Relaxed structures: amorphous SiO2/HfO2 with an oxide layer of 75% Gd and 25% P

Each slab has the added oxide between SiO2 below and HfO2 above. Learned potentials melted, quenched and relaxed it. DFT then relaxed only its middle, for up to 12 steps.

A slab (Gd6Hf24O110P2Si24), relaxed in r2SCAN:
166
Lattice="10.5 0 0 0 10.5 0 0 0 29" pbc="T T F"
O 9.19 0.723 5.134
O 6.332 1.3 5.114
O 3.861 0.31 5.277
O 1.359 10.039 5.36
O 3.289 8.157 5.541
O 3.444 5.372 5.693
Si 7.74 1.018 5.888
Si 2.856 9.693 5.923
Si 10.483 0.13 6.006
Si 4.929 1.329 5.968
O 4.402 2.863 6.048
Si 3.821 6.833 6.32
O 5.456 6.79 6.337
Si 3.469 4.04 6.643
O 7.414 4.981 6.607
O 1.947 3.514 6.693
O 8.003 7.577 6.703
O 7.447 10.14 6.67
O 9.841 3.925 6.841
O 0.426 1.409 6.876
O 7.867 2.301 6.875
O 9.927 9.384 6.879
Si 6.879 6.454 7.032
Si 0.567 2.962 7.267
Si 8.284 3.799 7.302
Si 8.409 9.022 7.308
O 5.157 0.792 7.501
O 3.045 9.826 7.553
O 3.082 6.84 7.798
O 3.98 4.497 8.148
O 5.314 8.679 8.321
Si 4.472 10.071 8.327
O 6.716 6.516 8.651
O 0.556 2.949 8.885
O 8.104 3.951 8.894
O 8.279 9.181 8.9
Si 3.412 5.798 9.031
Si 5.771 7.543 9.465
O 10.183 0.379 9.736
O 2.19 1.185 9.719
Si 0.665 1.68 9.888
O 4.496 6.661 9.924
O 4.285 10.312 9.914
O 2.327 5.303 10.087
Si 9.044 9.786 10.218
Si 7.943 4.465 10.398
O 8.491 5.942 10.721
Si 3.175 0.545 10.803
O 6.649 7.94 10.793
O 6.412 4.344 10.93
O 9.342 8.357 10.941
O 8.792 3.413 11.26
O 8.247 0.13 11.398
O 0.655 2.329 11.393
Si 8.118 7.362 11.404
O 3.903 1.756 11.657
O 2.377 10.181 11.884
Gd 2.243 4.42 12.037
Si 9.959 3.072 12.3
Si 5.955 3.982 12.435
O 6.14 2.32 12.607
O 5.354 10.443 12.593
O 4.391 4.243 12.706
O 10.382 10.059 12.687
Si 8.99 0.365 12.849
P 4.94 1.358 12.797
O 0.208 4.28 12.972
O 7.904 7.348 12.997
Si 1.401 9.832 13.129
O 9.304 1.914 13.226
O 1.716 8.281 13.418
O 6.695 4.75 13.639
O 2.558 5.781 13.727
Gd 6.312 8.777 13.824
O 4.244 1.603 14.114
O 8.116 10.367 14.104
Si 2.745 7.302 14.153
O 4.318 7.625 14.195
O 1.646 0.202 14.454
Gd 4.661 5.123 14.847
Gd 8.117 5.834 15.155
O 6.044 10.261 15.639
O 6.868 7.744 15.657
O 10.292 6.717 15.775
O 2.294 7.275 15.789
Hf 8 0.954 15.907
O 6.428 2.245 15.934
Si 1.139 0.619 15.968
O 10.098 1.187 15.965
Hf 4.594 1.27 16.12
O 4.039 3.554 16.222
O 8.946 4.133 16.347
O 6.332 5.142 16.285
P 1.115 6.404 16.416
O 2.484 1.42 16.497
O 1.573 5.002 16.653
O 1.064 9.777 16.914
Hf 6.314 8.792 17.254
O 8.059 10.03 17.268
Hf 6.318 3.647 17.522
O 4.533 10.16 17.532
O 1.075 7.179 17.813
O 8.043 2.034 17.863
O 4.738 7.511 17.899
Gd 9.757 8.745 17.913
O 4.714 2.111 18.014
Hf 2.97 3.435 17.998
O 7.897 7.504 18.022
Gd 2.86 8.81 17.951
Hf 9.541 3.481 18.05
O 0.973 2.69 18.177
O 4.856 4.546 18.607
O 7.663 4.465 18.786
O 10.017 5.119 19.113
O 2.576 5.024 19.211
O 6.381 10.071 19.302
O 9.913 10.395 19.318
O 2.664 10.376 19.447
Hf 4.672 0.76 19.489
Hf 7.98 0.839 19.509
Hf 1.047 1.161 19.536
Hf 8.133 6.247 19.509
Hf 4.495 6.269 19.46
Hf 1.075 6.182 19.628
O 2.888 2.321 19.907
O 2.797 7.488 19.939
O 6.329 2.034 20.034
O 9.702 2.293 20.01
O 9.846 7.5 19.967
O 6.294 6.993 20.054
O 1.061 1.02 21.615
O 4.558 1.021 21.617
O 8.06 1.02 21.616
O 1.062 6.271 21.62
O 4.559 6.27 21.621
O 8.057 6.272 21.62
O 1.059 3.542 21.808
O 4.559 3.542 21.813
O 8.06 3.542 21.811
O 1.059 8.792 21.811
O 4.562 8.794 21.81
O 8.058 8.792 21.814
Hf 2.808 2.424 22.101
Hf 6.309 2.425 22.101
Hf 9.809 2.424 22.101
Hf 2.81 7.675 22.104
Hf 6.308 7.673 22.107
Hf 9.809 7.674 22.105
Hf 1.06 5.008 23.199
Hf 4.559 5.008 23.202
Hf 8.059 5.008 23.2
Hf 1.06 10.259 23.197
Hf 4.561 10.259 23.198
Hf 8.06 10.258 23.2
O 2.808 1.048 23.573
O 6.31 1.042 23.568
O 9.809 1.044 23.57
O 2.807 3.857 23.628
O 6.31 3.853 23.63
O 9.81 3.855 23.628
O 2.809 6.299 23.576
O 6.306 6.293 23.576
O 9.809 6.295 23.574
O 2.811 9.108 23.627
O 6.308 9.102 23.635
O 9.81 9.104 23.631

A slab (Gd6Hf24O110P2Si24), relaxed in r2SCAN:
166
Lattice="10.5 0 0 0 10.5 0 0 0 29" pbc="T T F"
O 3.067 4.83 5.048
O 4.667 7.1 5.116
O 5.625 4.54 5.168
O 2.52 8.545 5.243
O 5.421 1.825 5.429
O 1.335 2.779 5.458
O 0.708 10.421 5.5
Si 4.436 5.567 5.562
O 0.04 7.7 5.578
O 4.965 9.688 5.561
O 9.241 5.176 5.688
O 3.071 0.876 5.949
O 7.597 3.036 5.927
Si 4.02 8.399 5.852
Si 5.995 3.208 6.033
Si 1.106 8.886 5.96
Si 1.522 1.25 6.063
Si 2.011 4.146 6.09
Si 4.64 0.647 6.194
Si 10.241 6.297 6.356
O 1.077 5.396 6.544
Si 8.636 4.002 6.658
O 4.352 5.691 7.183
O 9.753 3.099 7.399
O 2.792 3.655 7.443
O 3.855 8.33 7.482
O 1.115 1.322 7.608
O 5.402 3.393 7.557
O 1.316 8.785 7.587
O 5.012 0.699 7.779
O 7.817 4.798 7.814
O 9.558 6.74 7.775
Si 4.153 4.334 8.042
Si 10.461 2.067 8.417
Si 2.661 8.774 8.504
Si 8.626 5.834 8.744
O 2.852 10.297 9.014
Si 4.334 0.476 9.223
O 9.679 0.909 9.274
O 0.849 2.888 9.498
O 4.02 4.529 9.618
O 7.661 6.831 9.651
O 2.447 7.799 9.8
O 9.516 5.057 9.894
O 4.142 1.917 9.96
O 5.097 9.95 10.13
O 0.304 9.139 10.456
Si 10.16 0.12 10.621
Si 3.934 3.32 10.704
Si 1.053 2.576 11.078
Si 1.501 8.23 11.053
O 7.654 3.83 11.199
Si 7.459 7.206 11.237
O 0.929 0.937 11.334
Si 9.192 4.294 11.309
O 2.485 3.242 11.439
O 8.893 0.004 11.582
O 10.14 3.063 11.649
O 6.848 8.679 11.639
O 5.074 3.671 11.78
O 6.51 6.034 11.88
O 0.934 6.918 11.88
O 8.913 7.499 11.91
Si 6.499 4.398 12.21
O 2.394 8.904 12.242
Gd 4.705 9.522 12.171
Si 7.605 10.002 12.419
O 6.398 0.57 12.482
O 9.467 5.204 12.631
Si 10.024 6.705 12.762
O 1.271 2.388 13.675
O 6.723 3.865 13.678
Gd 1.649 0.3 13.843
O 3.932 0.303 13.752
O 4.803 7.857 13.823
Gd 2.471 7.015 13.881
O 7.98 9.594 13.908
O 1.776 5.046 14.023
Gd 5.578 2.018 14.114
O 10.344 7.167 14.271
O 3.731 3.335 14.402
Si 2.077 3.527 14.419
O 6.935 6.541 14.607
P 5.533 6.973 14.879
O 4.475 5.855 15.089
O 10.306 10.273 15.054
O 2.176 8.67 15.268
O 6.229 0.432 15.59
Hf 8.233 10.404 15.719
O 2.529 0.889 15.885
Gd 4.226 9.88 15.933
O 8.721 1.92 16.046
Gd 8.768 6.396 16.009
O 2.006 3.474 16.11
O 5.581 7.848 16.167
Hf 3.993 4.129 16.316
Hf 0.434 8.86 16.282
O 5.515 2.95 16.443
O 9.411 4.319 16.419
O 8.842 8.643 16.464
P 9.242 2.954 17.04
O 0.297 6.959 17.251
Hf 1.946 1.784 17.457
O 0.858 10.331 17.569
O 0.039 2.462 17.708
O 4.264 5.602 17.741
O 7.547 0.256 17.815
O 4.395 0.722 17.806
O 7.253 6.098 17.774
Hf 6.147 1.783 18.024
O 3.985 8.59 18.01
O 8.136 3.119 18.174
O 3.272 3.193 18.211
Hf 5.497 7.193 18.161
O 5.849 3.445 19.215
Hf 0.528 6.756 19.197
Hf 7.493 4.809 19.316
O 9.518 8.503 19.312
O 6.119 8.627 19.388
Hf 4.213 9.981 19.382
Hf 3.989 4.565 19.457
O 1.646 8.318 19.481
Hf 7.873 9.677 19.457
Hf 0.548 9.941 19.499
O 2.367 0.566 19.736
O 2.284 5.696 19.824
O 9.266 5.755 19.829
O 5.878 0.67 19.871
O 5.719 5.9 19.878
O 9.33 0.534 19.953
O 0.571 4.622 21.531
O 4.068 4.621 21.533
O 7.567 4.622 21.531
O 0.569 9.873 21.529
O 4.068 9.871 21.531
O 7.569 9.872 21.528
O 0.571 1.899 21.724
O 4.07 1.899 21.725
O 7.569 1.898 21.724
O 0.57 7.149 21.725
O 4.069 7.147 21.728
O 7.57 7.148 21.724
Hf 2.319 0.786 22.015
Hf 5.819 0.785 22.013
Hf 9.32 0.786 22.013
Hf 2.319 6.035 22.017
Hf 5.819 6.035 22.016
Hf 9.32 6.035 22.015
Hf 0.57 3.371 23.114
Hf 4.07 3.37 23.115
Hf 7.57 3.37 23.114
Hf 0.57 8.622 23.114
Hf 4.071 8.621 23.115
Hf 7.57 8.621 23.112
O 2.321 2.223 23.539
O 5.82 2.225 23.539
O 9.319 2.223 23.538
O 2.317 4.665 23.491
O 5.819 4.666 23.49
O 9.319 4.664 23.487
O 2.32 7.474 23.54
O 5.821 7.476 23.538
O 9.32 7.474 23.539
O 2.317 9.916 23.488
O 5.82 9.916 23.487
O 9.318 9.915 23.485

A slab (Gd6Hf24O110P2Si24), relaxed in r2SCAN:
166
Lattice="10.5 0 0 0 10.5 0 0 0 30" pbc="T T F"
O 4.816 9.271 5.485
O 5.303 1.534 5.612
O 2.946 6.941 5.708
O 7.318 10.379 5.697
O 1.127 8.597 5.799
O 5.71 4.229 5.912
Si 5.718 0.02 6.059
O 1.994 0.681 6.129
O 5.503 6.865 6.193
Si 4.252 7.87 6.201
O 0.053 6.23 6.276
O 7.854 5.862 6.411
Si 1.434 7.113 6.394
O 9.991 10.393 6.402
Si 5.011 2.874 6.494
O 3.381 3.003 6.46
O 0.699 2.908 6.569
Si 1.025 9.971 6.628
Si 8.499 0.38 6.708
O 8.59 2.023 6.686
Si 6.28 5.552 6.7
Si 2.096 2.129 6.885
Si 9.253 5.872 7.244
Si 9.8 2.844 7.416
O 5.594 0.103 7.682
O 3.852 8.416 7.668
O 9.397 4.352 7.782
O 5.571 2.79 8.038
O 1.685 7.072 8.014
O 1.512 9.627 8.158
O 8.112 10.235 8.152
O 6.005 5.307 8.301
O 2.183 1.842 8.489
O 9.069 6.907 8.507
Si 2.499 8.381 8.55
O 10.091 1.973 8.752
Si 6.66 10.375 8.864
Si 5.738 3.947 9.177
Si 0.982 1.782 9.579
O 6.528 8.96 9.66
Si 9.494 7.148 10.048
O 6.281 0.931 10.093
O 4.434 4.033 10.123
O 2.859 8.084 10.08
O 6.995 3.829 10.249
O 0.049 8.371 10.213
O 0.844 0.398 10.382
O 1.294 2.985 10.606
O 8.736 10.097 10.642
O 10.193 5.817 10.659
Si 7.535 9.019 10.942
O 8.194 7.536 10.996
Si 10.302 9.805 10.973
O 4.078 6.159 11.586
Si 3.058 7.446 11.574
Si 6.275 0.848 11.749
Si 4.287 4.571 11.652
Si 7.081 3.634 11.864
Si 0.374 5.837 12.137
O 1.661 6.783 12.149
O 7.329 2.063 12.221
Si 1.625 3.122 12.19
O 6.764 9.817 12.15
O 3.131 3.746 12.415
O 5.652 4.154 12.492
O 3.592 8.637 12.453
O 10.451 9.772 12.548
O 4.94 1.2 12.595
O 8.26 4.472 12.639
O 0.664 4.348 12.695
O 1.506 1.71 12.909
O 9.675 6.455 13.108
Gd 3.134 0.03 13.223
P 8.522 5.611 13.721
O 7.241 6.293 14.067
Gd 10.408 0.237 14.433
O 1.598 9.119 14.478
Gd 5.092 2.455 15.05
O 9.097 5.004 15.014
O 4.114 0.375 15.23
O 1.74 1.469 15.415
O 3.28 7.464 15.491
P 1.934 8.149 15.602
O 6.975 2.781 15.943
O 0.945 6.964 15.862
O 9.487 9.495 15.899
O 9.859 2.022 16.113
O 4.697 4.465 16.113
Si 0.876 2.536 16.32
O 1.087 4.152 16.332
Gd 6.909 5.267 16.262
Gd 2.926 5.588 16.717
Hf 3.005 0.606 16.851
Hf 9.913 5.839 16.921
O 8.325 7.041 16.906
O 1.916 9.088 16.853
O 4.344 2.054 17.195
O 8.611 4.315 17.39
Hf 8.258 2.322 17.468
Hf 8.959 8.991 17.611
O 1.615 2.043 17.729
O 7.838 0.185 18.016
O 10.407 7.503 18.336
O 6.101 5.224 18.428
Hf 4.968 3.442 18.56
O 3.007 7.029 18.586
O 10.498 9.947 18.648
O 2.999 4.335 18.747
O 0.087 5.101 18.727
O 3.074 10.192 18.662
O 6.784 2.592 18.838
Hf 1.603 8.615 18.974
O 9.769 2.27 19.113
Hf 1.054 3.362 19.219
O 8.213 7.188 19.912
Gd 6.632 0.675 20.041
O 4.505 2.149 19.985
Hf 10.275 0.631 20.235
Hf 2.982 5.848 20.229
Hf 6.9 5.756 20.227
Hf 10.043 6.312 20.244
Hf 3.239 0.708 20.382
O 1.503 1.918 20.465
O 1.359 7.239 20.493
O 8.505 4.782 20.749
O 4.884 5.068 20.69
O 1.479 9.891 20.726
O 1.402 4.682 20.798
O 4.857 10.031 20.785
O 8.539 10.274 20.773
O 3.182 0.745 22.391
O 6.678 0.742 22.393
O 10.183 0.741 22.397
O 3.184 5.995 22.399
O 6.68 5.991 22.402
O 10.18 5.991 22.402
O 3.177 3.468 22.594
O 6.678 3.467 22.593
O 10.183 3.464 22.593
O 3.178 8.72 22.597
O 6.681 8.714 22.592
O 10.18 8.715 22.588
Hf 1.43 4.58 22.886
Hf 4.929 4.582 22.887
Hf 8.432 4.581 22.884
Hf 1.429 9.831 22.878
Hf 4.931 9.829 22.879
Hf 8.429 9.83 22.878
Hf 3.179 1.992 23.979
Hf 6.678 1.994 23.977
Hf 10.18 1.995 23.98
Hf 3.179 7.245 23.983
Hf 6.681 7.243 23.983
Hf 10.18 7.247 23.981
O 8.423 0.702 24.349
O 1.437 0.699 24.352
O 4.931 0.699 24.351
O 1.428 3.139 24.412
O 4.926 3.139 24.407
O 8.431 3.141 24.404
O 4.93 5.949 24.361
O 1.436 5.952 24.355
O 8.432 5.951 24.357
O 1.425 8.392 24.406
O 4.931 8.389 24.405
O 8.431 8.393 24.405

A slab (Gd6Hf24O110P2Si24), relaxed in r2SCAN:
166
Lattice="10.5 0 0 0 10.5 0 0 0 30" pbc="T T F"
O 3.835 1.949 5.436
O 5.42 7.312 5.434
O 4.566 9.791 5.518
O 7.179 9.641 5.596
O 4.214 4.76 5.683
O 2.009 0.063 5.869
O 0.617 8.298 5.926
O 9.753 10.49 5.927
O 2.869 7.014 5.973
Si 5.799 8.831 6.001
Si 3.579 0.453 6.079
O 0.619 5.64 6.062
Si 4.319 6.324 6.178
O 7.817 1.751 6.285
Si 3.627 3.347 6.282
Si 8.202 0.136 6.408
Si 0.658 9.84 6.424
O 2.006 3.444 6.459
Si 1.352 7.005 6.522
O 9.778 3.491 6.57
Si 0.667 4.243 6.892
Si 8.435 2.931 7.27
O 5.976 8.555 7.594
O 3.978 0.544 7.657
O 4.425 3.103 7.677
O 7.401 4.099 7.793
O 4.625 6.351 7.781
O 0.725 9.852 8.033
O 8.092 10.269 8.002
O 1.272 7.04 8.155
Si 4.677 1.736 8.516
O 0.771 4.534 8.49
O 8.822 2.155 8.636
Si 5.634 7.336 8.607
O 6.238 1.427 8.84
Si 0.857 8.472 8.964
Si 7.788 0.97 9.051
O 6.863 6.361 9.056
Si 7.04 4.747 9.268
O 2.975 4.269 9.836
O 5.677 4.106 9.86
Si 1.472 4.786 9.925
O 10.086 8.12 9.939
O 4.085 2.01 10.015
O 5.111 7.998 9.999
O 2.101 8.749 9.989
O 8.259 4.475 10.312
Si 4.276 3.565 10.493
O 7.9 0.502 10.552
O 1.674 6.254 10.616
O 0.405 4.072 10.913
Si 2.067 7.682 11.21
Si 9.444 4.589 11.407
Si 9.816 7.758 11.544
Si 5.076 7.573 11.558
O 5.527 6.048 11.742
O 9.559 6.169 11.789
O 3.456 7.697 12.017
O 4.228 3.837 12.083
O 0.854 8.152 12.235
O 8.779 8.664 12.282
Gd 7.331 10.3 12.43
O 9.198 3.613 12.693
O 5.701 8.514 12.705
Si 5.055 4.983 12.933
O 5.503 0.913 13.214
O 9.227 0.89 13.162
O 6.322 4.296 13.615
Si 9.612 2.375 13.657
O 3.081 10.065 13.831
Gd 0.729 10.35 13.804
O 4.19 5.872 13.974
Si 4.383 0.505 14.241
O 0.665 2.138 14.169
Gd 4.103 7.969 14.348
O 8.929 2.715 15.114
O 9.861 9.111 15.14
O 3.773 1.731 15.169
O 5.213 9.957 15.344
Gd 7.059 3.843 15.501
O 0.618 5.087 16.077
O 1.063 10.48 16.203
Gd 0.277 3.006 16.317
O 6.216 5.793 16.276
P 10.43 9.491 16.494
Si 4.247 2.235 16.63
O 5.794 2.579 16.705
O 3.628 8.261 16.656
O 8.261 7.051 16.985
O 3.319 3.461 17.206
O 8.822 4.451 17.195
O 0.396 8.134 17.195
Hf 5.064 9.506 17.239
Hf 10.071 6.152 17.262
P 6.864 6.577 17.37
O 9.397 10.241 17.391
O 4.021 0.861 17.621
O 6.053 7.792 17.767
Gd 2.552 7.704 18.442
O 10.089 2.706 18.619
O 6.884 5.646 18.693
O 1.465 5.657 18.66
O 6.559 10.124 18.655
Hf 3.022 4.253 19.008
O 1.567 9.665 19.002
Hf 8.428 0.303 19.057
O 7.469 2.275 19.136
Hf 8.552 4.027 19.133
O 2.176 2.348 19.198
O 9.493 5.97 19.244
O 4.149 9.176 19.248
Hf 2.999 0.521 19.387
O 3.989 6.111 19.453
O 9.062 9.057 19.827
O 4.709 3.735 19.957
Hf 0.525 2.414 20.418
Hf 5.711 5.764 20.368
Hf 5.787 9.498 20.427
O 9.811 0.827 20.467
Hf 6.01 2.325 20.506
Hf 0.475 5.724 20.51
Hf 0.31 9.485 20.539
O 4.612 0.822 20.553
O 9.799 4.013 20.79
O 1.308 7.603 20.844
O 1.869 4.222 20.896
O 7.021 4.184 20.937
O 6.422 7.603 20.866
O 7.1 0.512 21.002
O 1.75 0.622 21.052
O 0.521 2.366 22.609
O 5.766 2.382 22.608
O 0.525 5.87 22.61
O 5.77 5.872 22.608
O 0.518 9.375 22.603
O 5.768 9.37 22.6
O 3.045 2.376 22.807
O 8.295 2.376 22.802
O 3.048 5.873 22.803
O 8.3 5.87 22.797
O 3.045 9.375 22.796
O 8.292 9.371 22.807
Hf 1.93 0.624 23.089
Hf 7.182 0.624 23.089
Hf 1.932 4.125 23.095
Hf 7.179 4.125 23.092
Hf 1.932 7.625 23.087
Hf 7.181 7.619 23.089
Hf 4.516 2.376 24.193
Hf 9.766 2.371 24.191
Hf 4.517 5.875 24.193
Hf 9.765 5.87 24.19
Hf 4.516 9.374 24.184
Hf 9.768 9.371 24.188
O 0.559 0.619 24.563
O 3.369 0.623 24.615
O 5.808 0.626 24.556
O 8.619 0.625 24.616
O 0.559 4.12 24.565
O 3.368 4.128 24.624
O 5.81 4.127 24.567
O 8.618 4.125 24.619
O 0.559 7.626 24.557
O 3.369 7.628 24.614
O 5.81 7.625 24.56
O 8.619 7.617 24.616

A slab (Gd6Hf24O110P2Si24), relaxed in r2SCAN:
166
Lattice="10.5 0 0 0 10.5 0 0 0 30" pbc="T T F"
O 3.696 0.195 5.472
O 1.957 2.213 5.51
O 0.95 10.071 5.559
O 6.264 9.827 5.673
O 7.103 7.134 5.846
Si 2.177 0.62 5.932
O 6.562 4.452 5.94
O 9.173 5.46 5.936
O 8.821 9.131 5.855
O 1.336 4.87 6.026
O 0.394 7.495 6.187
Si 5.102 0.3 6.329
O 3.919 3.954 6.285
Si 7.304 8.705 6.301
Si 10.387 9.056 6.343
O 5.554 1.892 6.449
Si 2.313 3.588 6.376
Si 7.601 5.665 6.383
Si 0.138 5.901 6.537
Si 5.445 3.518 6.743
O 2.238 0.575 7.541
O 4.855 10.169 7.813
O 2.057 3.175 7.924
O 6.982 8.707 7.914
O 10.259 9.547 7.886
O 7.612 5.646 8.005
O 0.058 5.784 8.151
O 5.776 3.847 8.333
Si 1.889 1.726 8.608
O 4.657 7.613 8.718
Si 5.565 8.991 8.679
O 0.335 1.472 9.005
Si 6.919 4.729 9.137
O 2.865 5.92 9.178
Si 10.296 10.442 9.214
Si 1.222 5.649 9.401
O 8.749 0.003 9.798
Si 4.331 6.41 9.751
O 5.772 5.624 9.923
O 2.633 1.945 10.043
O 1.263 4.218 10.142
O 7.873 3.997 10.198
O 5.548 9.549 10.171
O 0.635 6.737 10.428
O 0.695 9.869 10.442
Si 2.196 3.222 11.038
O 4.189 6.877 11.316
Si 8.422 0.327 11.353
O 3.699 3.805 11.53
O 8.696 1.897 11.566
O 6.087 2.676 11.593
Si 7.669 3.139 11.579
Si 5.683 9.68 11.742
O 6.954 0.109 11.964
Si 0.518 6.794 12.046
Si 0.482 9.742 12.065
O 9.284 9.741 12.235
O 1.382 2.915 12.339
O 6.031 8.283 12.447
Si 4.806 3.131 12.488
O 0.981 8.293 12.489
O 4.35 10.2 12.513
O 1.74 5.897 12.65
O 9.552 6.505 12.593
Si 5.159 6.907 12.616
O 6.483 5.992 12.849
O 7.955 3.904 12.972
O 0.936 0.352 13.052
O 4.003 1.919 13.3
Gd 8.387 7.962 13.7
O 5.42 3.924 13.758
Si 6.847 4.723 13.836
P 4.342 0.477 13.896
O 4.12 6.678 13.869
Si 2.59 5.987 14.002
Gd 1.631 1.982 14.207
O 2.715 4.506 14.591
O 3.121 0.174 14.735
O 5.591 0.327 14.672
O 6.72 7.814 15.002
O 1.872 7.013 15.062
O 10.023 8.005 15.183
O 7.31 5.139 15.301
P 0.524 7.106 15.883
O 0.008 5.688 16.046
Hf 5.687 6.807 16.257
O 1.465 2.67 16.352
O 4.22 2.257 16.548
Hf 3.136 3.882 16.474
O 4.827 5.021 16.729
Gd 4.303 10.448 16.98
Gd 8.802 4.645 17.132
O 0.965 7.733 17.208
O 4.527 8.132 17.209
O 7.854 2.634 17.369
O 6.751 6.996 17.891
Gd 5.742 3.007 17.967
O 5.964 0.423 18.271
O 2.695 4.148 18.365
O 2.887 0.632 18.569
Gd 1.366 2.293 18.627
O 9.964 3.503 18.706
O 10.082 0.792 18.826
O 7.272 4.803 18.873
O 9.88 6.037 18.85
O 2.991 6.704 19.132
Hf 8.569 2.098 19.166
Hf 1.027 7.385 19.211
Hf 4.94 7.516 19.22
Hf 8.122 7.137 19.386
O 9.624 8.441 19.576
O 6.658 2.25 19.877
O 4.422 9.205 19.937
O 4.777 3.888 20
O 6.786 8.5 19.977
Hf 6.243 0.031 20.198
O 1.491 9.042 20.184
Hf 3.097 4.939 20.26
Hf 10.182 10.155 20.443
Hf 2.965 10.465 20.442
O 1.417 3.723 20.516
Hf 10.164 4.665 20.472
O 8.285 0.496 20.707
Hf 6.703 4.2 20.669
O 8.615 3.37 20.849
O 4.859 6.288 20.85
O 1.234 0.986 20.926
O 1.111 6.227 20.887
O 4.653 0.985 21
O 8.212 6.022 20.99
O 3.01 4.993 22.571
O 6.512 4.992 22.567
O 10.007 4.991 22.569
O 3.002 10.242 22.57
O 6.507 10.242 22.571
O 10.006 10.242 22.572
O 3.011 2.269 22.771
O 6.513 2.271 22.768
O 10.01 2.27 22.769
O 3.01 7.521 22.765
O 6.508 7.52 22.762
O 10.01 7.52 22.765
Hf 8.259 6.408 23.05
Hf 1.259 1.158 23.056
Hf 4.762 1.16 23.055
Hf 8.26 1.157 23.057
Hf 1.26 6.409 23.052
Hf 4.759 6.408 23.05
Hf 3.011 3.744 24.157
Hf 6.513 3.747 24.155
Hf 10.01 3.744 24.157
Hf 3.008 8.995 24.155
Hf 6.508 8.992 24.154
Hf 10.008 8.994 24.155
O 1.261 5.039 24.525
O 4.762 5.04 24.524
O 8.26 5.043 24.528
O 1.257 10.29 24.529
O 4.756 10.291 24.527
O 8.258 10.291 24.532
O 1.259 2.598 24.584
O 4.763 2.6 24.581
O 8.261 2.601 24.581
O 1.259 7.849 24.577
O 4.76 7.848 24.578
O 8.257 7.849 24.574
